Relaxed crystal structures

Rb2OsO4 (P-62m), relaxed in r2SCAN:
{"group": "P-62m", "cell": {"a": 6.046, "c": 3.935}, "sites": [["Rb", "2d", "1/3", "2/3", 0.5], ["Os", "1a", 0, 0, 0], ["O", "1b", 0, 0, 0.5], ["O", "3f", 0.2971, 0, 0]]}

Rb2OsO4 (P63/mcm), relaxed in r2SCAN:
{"group": "P6_3/mcm", "cell": {"a": 6.137, "c": 7.664}, "sites": [["Rb", "4d", "1/3", "2/3", 0], ["Os", "2a", 0, 0, 0.25], ["O", "2b", 0, 0, 0], ["O", "6g", 0.2944, 0, 0.25]]}

Rb2OsO4 (P63/mcm), relaxed in r2SCAN:
{"group": "P6_3/mcm", "cell": {"a": 6.051, "c": 7.877}, "sites": [["Rb", "4d", "1/3", "2/3", 0], ["Os", "2a", 0, 0, 0.25], ["O", "2b", 0, 0, 0], ["O", "6g", 0.2969, 0, 0.25]]}

Rb2OsO4 (Cmc21), relaxed in r2SCAN:
{"group": "Cmc2_1", "cell": {"a": 10.901, "b": 6.177, "c": 7.506}, "sites": [["Rb", "8b", 0.3361, 0.9628, 0.988], ["Os", "4a", 0, -0.0032, 0.2384], ["O", "4a", 0, 0.0906, -0.0112], ["O", "4a", 0, 0.2787, 0.295], ["O", "8b", 0.1424, 0.8536, 0.209]]}
